Relaxed structures from a DFT study of interstitial H in a stack of amorphous HfO2 between TiN(001) electrodes with 5.2 more O per nm²

They can include metastable forms and reference structures, such as a clean host or a free molecule. Learned potentials proposed many of the starting structures, and made any amorphous part.

A periodic cell (HHf53N65O118Ti65), relaxed in HSE06:
302
Lattice="10.79 0 0 0 10.79 0 0.7237 -0.3621 28.615" pbc="T T T"
Ti 1.723 1.529 0.015
Ti 3.43 3.957 0.022
Ti 0.931 5.574 0.013
Ti 5.158 6.505 0.011
Ti 10.077 3.129 0.076
N 9.657 5.206 0.126
Ti 2.459 8.132 0.095
N 2.094 10.201 0.073
Ti 4.325 10.634 0.056
N 6.325 0.26 0.229
N 3.867 1.91 0.168
N 1.347 3.533 0.225
N 5.523 4.407 0.214
N 2.979 6.066 0.152
N 7.186 6.873 0.152
N 0.51 7.687 0.206
N 4.739 8.576 0.2
N 8.838 9.355 0.157
N 10.438 1.085 0.264
N 7.956 2.729 0.252
N 8.397 0.653 2.234
N 1.756 1.476 2.202
Ti 3.923 1.904 2.241
N 5.919 2.314 2.205
N 10.06 3.148 2.224
N 3.425 3.979 2.186
Ti 5.497 4.343 2.242
N 7.584 4.813 2.207
N 0.932 5.63 2.208
N 5.088 6.482 2.207
N 9.225 7.289 2.199
Ti 0.454 7.753 2.237
N 2.576 8.147 2.175
Ti 4.702 8.584 2.241
N 6.76 8.961 2.214
Ti 8.866 9.347 2.249
Ti 2.076 10.201 2.227
N 4.248 10.623 2.186
Ti 6.387 0.306 2.263
Ti 10.399 1.007 2.259
Ti 7.914 2.745 2.263
Ti 1.391 3.532 2.291
Ti 9.662 5.263 2.28
Ti 2.977 6.064 2.253
Ti 7.205 6.856 2.263
N 0.08 9.794 2.252
N 6.32 0.241 4.346
N 10.476 1.069 4.339
Ti 1.737 1.523 4.324
N 3.831 1.905 4.331
N 7.985 2.725 4.343
Ti 10.076 3.114 4.349
Ti 3.406 4 4.314
N 5.502 4.395 4.341
Ti 7.589 4.807 4.348
N 9.639 5.222 4.332
Ti 0.911 5.599 4.322
N 3.009 6.05 4.329
Ti 5.102 6.517 4.33
N 7.161 6.889 4.32
N 0.512 7.714 4.342
Ti 2.645 8.113 4.302
N 4.657 8.549 4.327
Ti 6.688 8.957 4.348
N 8.811 9.383 4.346
N 2.176 10.207 4.314
Ti 4.229 10.583 4.302
Ti 8.419 0.659 4.397
Ti 5.913 2.296 4.363
N 1.347 3.57 4.352
Ti 9.197 7.316 4.367
Ti 0.113 9.835 4.401
Ti 6.291 0.285 6.439
Ti 10.48 1.072 6.417
Ti 7.926 2.747 6.414
Ti 1.407 3.556 6.404
Ti 5.455 4.322 6.415
Ti 9.685 5.264 6.405
Ti 2.976 6.052 6.407
Ti 7.163 6.851 6.385
N 2.598 8.137 6.446
Ti 4.64 8.596 6.399
Ti 8.813 9.35 6.433
Ti 2.183 10.218 6.417
N 4.245 10.618 6.442
N 8.395 0.658 6.505
N 1.761 1.498 6.468
Ti 3.863 1.89 6.451
N 5.901 2.311 6.499
N 10.067 3.152 6.481
N 3.421 3.973 6.471
N 7.566 4.806 6.469
N 0.939 5.635 6.467
N 5.076 6.464 6.452
N 9.227 7.309 6.493
Ti 0.53 7.735 6.453
N 6.727 8.959 6.486
N 10.892 9.802 6.51
N 9.63 5.236 8.444
N 2.995 6.013 8.448
N 7.162 6.876 8.433
N 6.308 0.253 8.521
N 10.511 1.099 8.487
N 3.821 1.918 8.466
N 7.956 2.72 8.468
N 1.364 3.572 8.537
N 5.529 4.368 8.532
N 0.522 7.744 8.496
N 4.645 8.555 8.516
N 2.175 10.227 8.492
Ti 8.414 0.69 8.61
Ti 7.612 4.829 8.611
Ti 5.106 6.458 8.608
Ti 9.165 7.32 8.633
N 8.768 9.38 8.602
Ti 10.975 9.871 8.58
Ti 10.053 3.125 8.685
Ti 0.926 5.579 8.698
Ti 2.657 8.089 8.719
Ti 6.636 8.91 8.686
Ti 1.729 1.547 8.802
Ti 5.927 2.283 8.769
Ti 3.419 3.984 8.828
Ti 4.205 -0.108 8.95
O 0.617 5.72 10.449
O 5.119 6.281 10.429
O 2.526 7.96 10.441
O 8.689 0.691 10.484
O 5.744 2.392 10.548
O 9.75 3.262 10.524
O 7.654 4.924 10.5
O 9.361 7.366 10.504
O 10.87 9.772 10.52
O 4.152 0.242 10.624
O 3.715 3.847 10.595
O 6.688 8.68 10.576
O 1.825 1.45 10.663
Hf 8.547 9.482 11.138
Hf 5.809 4.389 11.224
Hf 0.639 7.785 11.221
Hf 9.557 5.277 11.588
Hf 3.786 1.987 11.884
Hf 8.958 2.096 11.994
Hf 5.267 7.679 11.978
Hf 1.088 0.115 12.06
O 7.329 3.025 12.518
O 7.536 10.473 12.477
O 9.762 8.842 12.586
O 1.599 9.045 12.601
O 10.937 6.458 12.678
O 5.727 5.796 12.757
O 4.469 9.271 12.831
O 4.858 3.538 12.942
O 10.035 3.784 12.927
O 3.446 6.897 12.941
O 10.477 1.157 12.996
O 2.428 3.45 12.95
O 8.426 6.178 13.011
O 2.603 0.844 13.12
O 6.584 8.103 13.538
O 5.016 1.117 13.552
Hf 3.567 5.094 13.763
Hf 6.21 10.149 13.93
Hf 9.715 7.455 14.008
Hf 0.837 3.414 14.145
Hf 2.939 8.61 14.151
Hf 6.332 2.704 14.353
Hf 6.746 6.239 14.505
O 7.431 1.059 14.628
H 10.153 0.844 14.713
O 7.397 4.376 14.844
O 1.773 5.017 14.893
O 0.78 7.763 14.923
Hf 3.392 0.897 15.145
O 4.89 5.308 15.231
O 4.453 9.845 15.232
O 1.902 10.118 15.162
O 9.269 8.86 15.425
O 1.745 2.117 15.507
O 8.584 6.47 15.603
O 10.101 0.685 15.678
O 3.231 7.24 15.661
O 4.813 2.405 15.829
O 10.255 3.361 15.788
O 6.893 9.84 15.995
Hf 11.046 9.491 16.21
O 6.246 7.298 16.262
Hf 8.759 4.506 16.414
Hf 1.43 6.521 16.493
Hf 8.119 0.71 16.553
O 7.459 2.698 16.564
Hf 0.471 2.044 17.149
Hf 4.583 6.42 17.117
Hf 7.962 8.199 17.054
O 3.59 0.411 17.168
O 10.559 5.517 17.199
Hf 5.146 9.804 17.275
O 0.709 8.076 17.493
O 9.109 9.913 17.637
O 0.832 0.102 17.718
Hf 5.708 2.775 17.658
O 6.433 0.75 17.849
O 5.815 4.766 17.849
O 2.754 5.826 17.893
O 4.171 8.239 17.937
O 9.465 1.651 18.083
O 8.245 6.661 18.335
O 8.491 4.303 18.377
O 6.616 8.92 18.51
O 1.782 2.239 18.626
Hf 2.697 0.422 19.01
Hf 10.009 5.828 19.116
O 4.553 2.058 19.206
O 4.949 6.408 19.434
O 4.592 10.272 19.438
Hf 10.142 10.517 19.358
O 10.732 3.909 19.472
O 6.872 2.773 19.589
Hf 6.918 5.487 19.604
O 9.691 8.481 19.831
Hf 8.928 2.819 19.858
O 1.334 9.915 19.898
Hf 6.313 0.656 19.951
Hf 2.929 6.109 20.023
O 0.93 6.569 20.004
O 2.95 4.108 20.151
Hf 5.27 8.348 20.18
O 8.358 0.622 20.267
O 10.625 1.505 20.481
O 7.154 7.292 20.578
Hf 1.312 2.944 20.685
O 8.691 5.037 20.651
O 3.059 8.027 20.796
O 2.705 1.317 20.863
Hf 4.469 3.025 21.005
Hf 0.798 8.35 21.071
O 6.447 9.75 21.245
O 5.694 4.602 21.346
Hf 8.504 8.537 21.533
O 10.226 9.924 21.585
O 5.57 1.435 21.711
O 8.939 2.846 21.959
O 0.592 4.316 22.062
O 9.852 7.17 22.074
O 5.226 7.4 22.147
O 2.998 5.914 22.154
Hf 9.629 0.951 22.376
O 3 3.003 22.525
O 3.929 9.991 22.466
Hf 9.433 4.992 22.67
Hf 2.768 0.815 22.89
O 8.166 10.301 22.947
O 0.744 1.422 23.003
O 1.411 8.362 23.029
Hf 5.878 -0.13 23.119
Hf 3.494 7.865 23.074
Hf 5.864 5.615 23.153
O 7.727 5.941 23.206
Hf 2.014 4.747 23.477
O 4.294 1.207 24.176
O 10.864 5.764 24.204
O 6.418 3.765 24.304
O 6.9 1.112 24.413
O 9.302 3.871 24.436
O 3.925 4.499 24.43
O 6.539 9.242 24.481
O 1.906 0.008 24.608
O 9.488 1.159 24.556
O 2.402 6.598 24.632
O 4.966 6.792 24.59
O 9.653 8.838 24.639
O 3.959 9.041 24.745
Hf 11.225 7.733 24.773
O 1.219 3.379 24.87
Hf 8.296 10.175 25.146
Hf 11.425 1.493 25.238
Hf 4.879 2.847 25.152
Hf 7.935 2.619 25.281
Hf 10.494 4.624 25.973
Hf 5.555 8.275 25.96
Hf 3.655 5.781 26.096
Hf 2.927 9.917 26.167
O 1.197 8.847 26.4
O 6.236 2.501 26.608
O 10.166 6.661 26.62
O 10.2 -0.223 26.81
O 2.24 1.041 26.804
O 8.084 0.983 26.777
O 10.646 2.682 26.834
O 4.034 3.795 26.807
O 8.491 4.215 26.77
O 1.681 5.24 26.801
O 5.659 6.266 26.842
O 7.479 8.81 26.759
O 4.917 10.136 26.831
O 3.565 7.787 26.866
Ti 11.285 9.588 28.067
Ti 9.088 0.403 28.28
Ti 6.706 1.895 28.277
Ti 9.983 6.859 28.406
Ti 8.281 4.422 28.545
Ti 7.509 8.617 28.573

A periodic cell (HHf53N65O118Ti65), relaxed in HSE06:
302
Lattice="10.79 0 0 0 10.79 0 0.7237 -0.3621 28.615" pbc="T T T"
Ti 1.778 1.532 0.011
Ti 0.974 5.56 0.022
Ti 5.22 6.504 0.026
Ti 10.132 3.119 0.11
Ti 3.478 3.957 0.053
N 9.7 5.198 0.124
N 3.017 6.063 0.148
N 7.24 6.872 0.146
Ti 2.488 8.121 0.097
N 8.892 9.376 0.13
N 2.138 10.197 0.066
Ti 4.378 10.631 0.055
N 6.374 0.262 0.22
N 3.919 1.906 0.173
N 8.005 2.715 0.248
N 1.398 3.532 0.231
N 5.574 4.4 0.215
N 0.564 7.683 0.205
N 4.795 8.571 0.185
N 10.502 1.093 0.272
N 8.461 0.663 2.224
N 1.822 1.484 2.202
N 5.98 2.319 2.2
N 10.121 3.157 2.227
N 3.484 3.983 2.188
N 7.649 4.817 2.209
N 0.989 5.633 2.211
N 5.15 6.489 2.202
N 9.288 7.299 2.172
Ti 0.51 7.763 2.248
N 2.64 8.151 2.175
Ti 4.766 8.588 2.236
N 6.824 8.972 2.194
Ti 8.927 9.367 2.24
N 0.145 9.803 2.23
Ti 2.143 10.216 2.23
N 4.311 10.627 2.182
Ti 6.45 0.311 2.258
Ti 10.47 1.015 2.271
Ti 3.979 1.908 2.25
Ti 7.977 2.745 2.262
Ti 1.453 3.531 2.297
Ti 5.557 4.349 2.251
Ti 9.725 5.268 2.283
Ti 3.03 6.062 2.258
Ti 7.273 6.867 2.26
N 6.4 0.259 4.346
Ti 1.795 1.528 4.327
N 3.905 1.92 4.335
Ti 10.134 3.136 4.337
Ti 3.484 4.012 4.311
N 5.575 4.408 4.337
Ti 7.663 4.821 4.347
N 9.71 5.241 4.347
Ti 0.978 5.618 4.327
N 3.08 6.063 4.324
Ti 5.173 6.526 4.329
N 7.233 6.907 4.314
Ti 9.271 7.332 4.345
N 0.585 7.732 4.335
Ti 2.723 8.136 4.326
N 4.742 8.566 4.308
Ti 6.772 8.983 4.328
N 8.886 9.405 4.338
N 2.249 10.223 4.308
Ti 4.306 10.603 4.3
Ti 8.5 0.688 4.367
N 10.546 1.089 4.361
Ti 6.003 2.312 4.366
N 8.06 2.742 4.351
N 1.416 3.588 4.366
Ti 0.186 9.851 4.371
Ti 6.412 0.303 6.448
Ti 3.939 1.919 6.438
Ti 8.052 2.765 6.441
Ti 1.452 3.571 6.433
Ti 5.542 4.335 6.406
Ti 9.774 5.281 6.423
Ti 3.039 6.037 6.392
N 5.163 6.48 6.436
Ti 7.269 6.903 6.375
Ti 0.58 7.772 6.423
N 2.692 8.163 6.445
Ti 4.782 8.63 6.373
Ti 8.898 9.411 6.439
Ti 2.259 10.275 6.399
N 4.343 10.647 6.438
N 8.486 0.694 6.493
Ti 10.538 1.092 6.45
N 1.837 1.522 6.477
N 5.997 2.329 6.504
N 10.148 3.184 6.465
N 3.494 3.99 6.475
N 7.656 4.833 6.472
N 1.012 5.666 6.485
N 9.312 7.343 6.478
N 6.827 8.992 6.465
N 0.19 9.834 6.501
N 3.061 6.056 8.443
N 7.222 6.919 8.412
N 2.302 10.25 8.44
N 6.405 0.269 8.534
N 10.592 1.111 8.528
N 3.904 1.925 8.468
N 8.056 2.792 8.472
N 1.443 3.618 8.546
N 5.608 4.373 8.494
N 9.712 5.319 8.506
Ti 5.202 6.449 8.53
N 0.653 7.787 8.487
Ti 2.804 8.165 8.507
N 4.801 8.586 8.455
N 8.89 9.434 8.514
Ti 7.673 4.847 8.607
Ti 9.209 7.411 8.646
Ti 6.022 2.321 8.73
Ti 1.029 5.708 8.737
Ti 0.286 9.833 8.689
Ti 8.524 0.704 8.804
Ti 1.819 1.537 8.782
Ti 3.46 3.986 8.828
Ti 6.741 8.946 8.797
Ti 4.311 -0.082 8.883
Ti 10.15 3.226 8.886
O 5.116 6.145 10.362
O 3.127 8.169 10.389
O 8.613 0.997 10.509
O 5.792 2.425 10.534
O 7.664 4.946 10.517
O 0.773 5.994 10.544
O 9.036 7.445 10.455
O 0.551 9.702 10.507
O 4.267 0.173 10.626
O 1.888 1.451 10.632
O 10.048 3.615 10.556
O 3.701 3.766 10.609
O 6.6 8.586 10.687
Hf 5.828 4.344 11.259
Hf 9.562 5.537 11.302
Hf 1.345 7.926 11.372
Hf 4.831 7.827 11.539
Hf 3.849 1.844 11.737
Hf 0.809 0.362 12.104
Hf 8.3 8.652 12.148
O 10.483 7.519 12.4
O 7.238 10.479 12.373
Hf 8.458 1.329 12.497
O 9.713 10.283 12.489
O 7.288 3.025 12.577
O 2.813 7.047 12.697
O 1.694 9.416 12.732
O 5.421 6.225 12.801
O 4.814 3.7 12.932
O 8.307 6.595 12.895
O 10.45 1.942 12.954
O 4.452 9.095 13.004
O 2.417 1.236 13.105
O 10.185 4.884 13.073
O 4.896 1.188 13.476
O 2.244 4.092 13.504
O 6.857 8.376 13.627
Hf 3.644 5.426 13.737
H 9.713 9.553 13.858
Hf 6.014 10.214 13.983
Hf 0.491 3.523 14.15
Hf 10.116 6.738 14.201
Hf 2.802 8.686 14.307
O 7.425 1.194 14.443
Hf 6.276 2.995 14.393
Hf 6.804 6.458 14.476
O 9.449 8.887 14.556
O 7.545 4.58 14.776
O 0.932 7.892 15.033
Hf 3.211 1.095 15.08
O 5.103 5.202 15.19
O 0.57 5.42 15.174
O 4.282 9.997 15.21
O 1.806 10.281 15.198
O 3.192 6.772 15.308
O 1.624 2.319 15.575
O 9.972 0.717 15.69
O 8.672 6.627 15.698
O 4.684 2.448 15.781
O 9.977 3.338 15.887
O 6.732 9.982 15.968
Hf 10.853 9.601 16.058
O 6.268 7.27 16.328
Hf 8.063 0.789 16.427
O 7.218 2.766 16.461
Hf 8.665 4.639 16.583
Hf 1.171 6.547 16.75
Hf 4.51 6.343 16.965
Hf 11.06 1.976 17.057
O 3.486 0.524 17.169
Hf 4.949 9.841 17.226
O 3.857 8.23 17.344
O 8.994 9.869 17.302
O 10.997 8.135 17.431
Hf 7.826 8.196 17.518
Hf 5.493 2.674 17.627
O 10.416 5.474 17.551
O 0.701 0.05 17.676
O 2.691 5.774 17.846
O 6.361 0.77 17.907
O 5.574 4.663 17.927
O 9.27 1.561 18.135
O 8.086 6.452 18.438
O 8.258 4.131 18.47
O 6.287 8.85 18.548
O 1.523 2.183 18.668
Hf 2.501 0.391 18.963
O 4.374 1.951 19.227
Hf 9.96 10.485 19.233
O 4.776 6.5 19.338
O 4.377 10.148 19.396
Hf 9.838 5.714 19.478
O 8.799 8.796 19.463
O 10.504 3.825 19.698
Hf 6.69 5.319 19.652
O 6.579 2.778 19.788
O 0.924 6.581 19.819
O 1.144 9.774 19.782
Hf 8.707 2.702 19.928
Hf 6.105 0.599 19.965
Hf 2.852 5.996 19.987
O 2.816 4.01 20.16
O 8.143 0.628 20.312
Hf 5.067 8.298 20.344
O 10.456 1.371 20.483
O 6.934 7.165 20.619
Hf 1.177 2.803 20.73
O 8.395 4.819 20.79
O 2.968 7.962 20.793
O 2.526 1.175 20.858
Hf 4.391 2.969 20.995
Hf 0.792 8.262 21.075
O 6.315 9.69 21.264
O 5.492 4.634 21.393
O 9.774 7.054 21.358
Hf 8.274 8.519 21.372
O 10.07 9.713 21.396
O 5.341 1.321 21.762
O 8.85 2.699 22.073
O 11.277 4.224 22.113
O 2.817 5.878 22.139
O 5.1 7.346 22.227
Hf 9.559 0.787 22.344
O 2.908 2.92 22.516
O 3.805 9.893 22.454
Hf 9.326 4.709 22.728
Hf 2.699 0.766 22.885
O 0.675 1.29 22.942
O 8.111 10.174 22.915
O 1.291 8.261 23.034
Hf 3.376 7.79 23.144
Hf 5.737 -0.23 23.199
Hf 5.871 5.574 23.216
O 7.749 5.915 23.237
Hf 1.944 4.681 23.497
O 4.232 1.121 24.227
O 10.789 5.707 24.19
O 6.378 3.705 24.297
O 6.839 1.018 24.403
O 3.863 4.433 24.433
O 9.446 1.042 24.52
O 9.276 3.736 24.491
O 6.528 9.133 24.47
O 1.863 -0.05 24.619
O 4.941 6.718 24.633
O 9.654 8.755 24.622
O 2.363 6.562 24.663
O 3.994 9.019 24.733
O 1.151 3.288 24.857
Hf 11.196 7.64 24.92
Hf 8.271 10.071 25.11
Hf 4.839 2.79 25.17
Hf 11.36 1.384 25.286
Hf 7.896 2.491 25.298
Hf 10.49 4.555 26.004
Hf 5.569 8.224 26.012
Hf 3.669 5.733 26.121
Hf 2.958 9.911 26.168
O 1.238 8.823 26.436
O 6.231 2.435 26.613
O 10.211 6.631 26.621
O 8.131 0.918 26.735
O 7.506 8.783 26.744
O 10.331 -0.164 26.79
O 2.306 1.033 26.795
O 4.071 3.776 26.817
O 8.505 4.178 26.777
O 1.695 5.189 26.797
O 4.951 10.111 26.823
O 10.671 2.64 26.863
O 5.691 6.233 26.854
O 3.59 7.761 26.862
Ti 11.36 9.6 28.108
Ti 9.146 0.413 28.252
Ti 6.715 1.896 28.32
Ti 10.03 6.856 28.446
Ti 8.325 4.407 28.552
Ti 7.566 8.626 28.579

A periodic cell (HHf53N65O118Ti65), relaxed in HSE06:
302
Lattice="10.79 0 0 0 10.79 0 0.7237 -0.3621 28.615" pbc="T T T"
Ti 1.732 1.534 0.018
Ti 3.454 3.954 0.032
Ti 0.951 5.571 0.014
Ti 5.178 6.508 0.019
Ti 10.091 3.132 0.088
N 9.674 5.214 0.132
N 7.207 6.88 0.148
Ti 2.452 8.14 0.092
N 8.857 9.374 0.143
N 2.104 10.203 0.074
Ti 4.344 10.648 0.06
N 6.34 0.269 0.229
N 3.888 1.914 0.17
N 1.365 3.539 0.232
N 5.543 4.411 0.216
N 2.99 6.073 0.16
N 0.529 7.693 0.207
N 4.764 8.583 0.205
N 10.456 1.094 0.267
N 7.977 2.733 0.254
N 8.42 0.664 2.232
N 1.777 1.485 2.209
N 5.941 2.323 2.212
N 10.081 3.159 2.226
N 3.443 3.987 2.193
N 7.608 4.82 2.213
N 0.951 5.636 2.215
N 5.109 6.493 2.21
N 9.247 7.301 2.195
N 2.599 8.155 2.182
Ti 4.728 8.598 2.238
N 6.783 8.973 2.211
Ti 2.1 10.209 2.24
N 4.269 10.63 2.189
Ti 6.406 0.316 2.266
Ti 10.423 1.027 2.272
Ti 3.943 1.903 2.251
Ti 7.939 2.747 2.268
Ti 1.413 3.545 2.299
Ti 5.515 4.347 2.252
Ti 9.692 5.268 2.286
Ti 2.984 6.076 2.261
Ti 7.237 6.871 2.269
Ti 0.468 7.752 2.255
Ti 8.884 9.366 2.251
N 0.102 9.805 2.255
Ti 1.742 1.524 4.335
N 3.856 1.917 4.341
Ti 10.086 3.115 4.341
Ti 3.444 3.999 4.326
N 5.528 4.401 4.338
N 9.661 5.234 4.35
Ti 0.936 5.611 4.336
N 3.031 6.056 4.327
Ti 5.126 6.51 4.339
N 7.184 6.902 4.315
N 0.536 7.729 4.346
Ti 2.669 8.135 4.346
N 4.688 8.565 4.317
N 8.836 9.397 4.348
N 2.2 10.222 4.321
Ti 4.248 10.615 4.306
N 6.35 0.254 4.36
Ti 8.457 0.669 4.382
N 10.496 1.083 4.367
Ti 5.956 2.315 4.373
N 8.012 2.736 4.36
N 1.366 3.581 4.369
Ti 7.604 4.827 4.354
Ti 9.218 7.336 4.369
Ti 6.722 8.966 4.353
Ti 0.137 9.856 4.391
Ti 1.388 3.575 6.436
Ti 5.492 4.308 6.408
Ti 9.726 5.247 6.43
Ti 2.964 6.041 6.399
N 5.105 6.47 6.432
Ti 7.219 6.883 6.373
Ti 0.525 7.739 6.438
Ti 4.708 8.641 6.389
Ti 8.838 9.406 6.448
Ti 2.206 10.258 6.42
N 4.28 10.638 6.444
Ti 6.343 0.3 6.471
N 8.43 0.678 6.515
Ti 10.487 1.099 6.46
N 1.78 1.514 6.491
Ti 3.881 1.891 6.457
N 5.94 2.317 6.511
Ti 8.003 2.739 6.452
N 10.093 3.168 6.477
N 3.437 3.98 6.486
N 7.601 4.814 6.478
N 0.953 5.651 6.505
N 9.255 7.327 6.49
N 2.628 8.156 6.46
N 6.764 8.981 6.498
N 10.922 9.821 6.523
N 7.158 6.894 8.413
N 10.535 1.101 8.536
N 3.838 1.922 8.475
N 8.007 2.757 8.502
N 5.555 4.361 8.483
N 9.66 5.274 8.505
N 2.988 6.05 8.451
Ti 5.151 6.435 8.487
N 0.58 7.761 8.517
Ti 2.733 8.136 8.513
N 4.71 8.572 8.49
N 8.825 9.403 8.534
N 2.226 10.247 8.479
N 6.342 0.256 8.566
N 1.372 3.614 8.572
Ti 7.611 4.838 8.607
Ti 9.146 7.381 8.624
Ti 6.661 8.92 8.743
Ti 0.221 9.825 8.684
Ti 8.481 0.661 8.813
Ti 1.739 1.544 8.809
Ti 5.976 2.314 8.762
Ti 3.404 3.984 8.794
Ti 0.944 5.675 8.764
Ti 10.076 3.206 8.925
Ti 4.22 -0.047 8.989
O 5.052 6.132 10.329
O 8.974 7.313 10.446
O 2.951 8.14 10.427
O 8.709 0.832 10.549
O 5.75 2.447 10.532
O 7.588 4.904 10.525
O 9.955 3.577 10.623
O 3.677 3.814 10.578
O 0.638 5.966 10.613
O 0.396 9.676 10.556
O 4.13 0.282 10.677
O 1.778 1.491 10.686
O 6.488 8.495 10.684
Hf 5.723 4.373 11.229
Hf 9.469 5.455 11.39
Hf 1.167 7.886 11.384
Hf 4.654 7.74 11.503
Hf 3.644 2.031 11.913
Hf 8.126 8.527 12.022
Hf 0.811 0.311 12.103
O 7.186 10.416 12.314
Hf 8.408 1.288 12.472
O 10.229 7.657 12.472
O 7.282 2.892 12.562
O 2.713 6.944 12.726
O 1.606 9.324 12.736
O 5.25 6.163 12.776
O 8.171 6.442 12.835
O 9.634 10.159 12.774
O 10.432 1.844 12.92
O 4.817 3.648 12.948
O 2.357 3.615 12.958
O 4.458 9.042 12.987
O 2.391 0.997 13.163
O 10.294 4.976 13.278
O 4.857 1.156 13.557
O 6.91 8.302 13.639
H 9.657 9.938 13.722
Hf 3.374 5.253 13.817
Hf 0.658 3.392 14.022
Hf 6.037 10.132 13.973
Hf 9.916 6.87 14.252
Hf 2.828 8.628 14.252
O 7.43 1.053 14.448
Hf 6.207 2.787 14.354
Hf 6.599 6.291 14.372
O 7.348 4.435 14.671
O 0.867 7.67 14.899
O 1.656 4.988 14.989
Hf 3.277 0.959 15.172
O 4.896 5.171 15.198
O 9.302 8.64 15.239
O 4.362 9.884 15.248
O 1.846 10.105 15.267
O 3.262 6.986 15.424
O 1.681 2.189 15.496
O 8.453 6.357 15.611
O 10.031 0.572 15.741
O 10.106 3.277 15.701
O 4.741 2.362 15.86
O 6.848 9.88 15.963
O 6.164 7.308 16.12
Hf 10.936 9.461 16.202
O 7.345 2.679 16.417
Hf 8.634 4.411 16.357
Hf 8.149 0.693 16.482
Hf 1.445 6.417 16.549
Hf 11.137 1.913 17.024
Hf 4.59 6.357 17.049
Hf 7.875 8.154 16.986
O 10.497 5.477 17.099
O 3.515 0.421 17.187
Hf 5.064 9.79 17.28
O 0.599 7.982 17.452
O 4.003 8.203 17.639
O 9.035 9.801 17.589
Hf 5.649 2.724 17.67
O 0.745 0.01 17.758
O 5.789 4.737 17.842
O 6.425 0.749 17.864
O 2.781 5.757 17.882
O 9.349 1.637 18.063
O 8.425 4.285 18.335
O 8.19 6.667 18.304
O 6.499 8.805 18.433
O 1.655 2.176 18.578
Hf 2.605 0.4 19.005
Hf 9.963 5.831 19.047
O 4.505 2.026 19.213
O 10.669 3.921 19.446
O 4.917 6.461 19.378
O 4.547 10.206 19.41
Hf 10.074 10.462 19.355
O 6.818 2.777 19.597
Hf 6.879 5.486 19.595
Hf 8.878 2.808 19.835
O 9.647 8.434 19.841
O 1.277 9.875 19.921
Hf 6.266 0.645 19.951
Hf 2.916 6.095 20.022
O 0.91 6.545 19.958
O 2.918 4.085 20.13
O 8.303 0.606 20.251
Hf 5.247 8.336 20.262
O 10.568 1.481 20.459
Hf 1.256 2.935 20.602
O 8.662 5.05 20.613
O 7.124 7.289 20.584
O 2.642 1.311 20.847
O 3.049 8.006 20.785
Hf 4.435 3.018 21.009
Hf 0.757 8.309 21.078
O 6.427 9.748 21.245
O 5.648 4.619 21.326
Hf 8.479 8.507 21.568
O 10.169 9.899 21.575
O 5.528 1.425 21.712
O 8.912 2.847 21.939
O 0.582 4.284 22.041
O 2.973 5.896 22.142
O 9.848 7.149 22.081
O 5.201 7.39 22.164
Hf 9.604 0.946 22.368
O 3.014 2.978 22.539
O 3.902 9.979 22.455
Hf 9.428 4.974 22.649
Hf 2.739 0.81 22.88
O 0.712 1.379 23.004
O 1.392 8.345 23.029
O 8.141 10.301 22.953
Hf 5.844 -0.13 23.144
Hf 3.465 7.851 23.096
Hf 5.852 5.587 23.168
O 7.713 5.932 23.178
Hf 1.999 4.718 23.47
O 4.277 1.181 24.183
O 10.869 5.745 24.189
O 6.402 3.762 24.296
O 6.87 1.117 24.42
O 9.286 3.874 24.425
O 3.913 4.486 24.431
O 9.461 1.163 24.549
O 6.534 9.232 24.478
O 1.903 0 24.611
O 2.4 6.59 24.63
O 4.967 6.778 24.596
O 9.649 8.835 24.637
O 3.966 9.034 24.742
Hf 11.214 7.716 24.798
O 1.202 3.352 24.857
Hf 8.287 10.172 25.144
Hf 4.871 2.828 25.154
Hf 11.403 1.46 25.254
Hf 7.93 2.618 25.284
Hf 10.496 4.609 25.966
Hf 5.561 8.267 25.974
Hf 3.662 5.771 26.099
Hf 2.937 9.92 26.168
O 1.207 8.844 26.401
O 6.239 2.505 26.608
O 10.186 6.656 26.608
O 10.241 -0.184 26.792
O 2.258 1.042 26.805
O 8.093 0.985 26.772
O 10.658 2.683 26.839
O 4.045 3.793 26.81
O 8.503 4.211 26.77
O 1.691 5.23 26.799
O 5.666 6.266 26.849
O 7.486 8.814 26.754
O 4.926 10.132 26.831
O 3.574 7.784 26.869
Ti 11.308 9.601 28.073
Ti 9.113 0.415 28.272
Ti 6.722 1.905 28.28
Ti 10.001 6.864 28.407
Ti 8.296 4.43 28.552
Ti 7.534 8.624 28.573
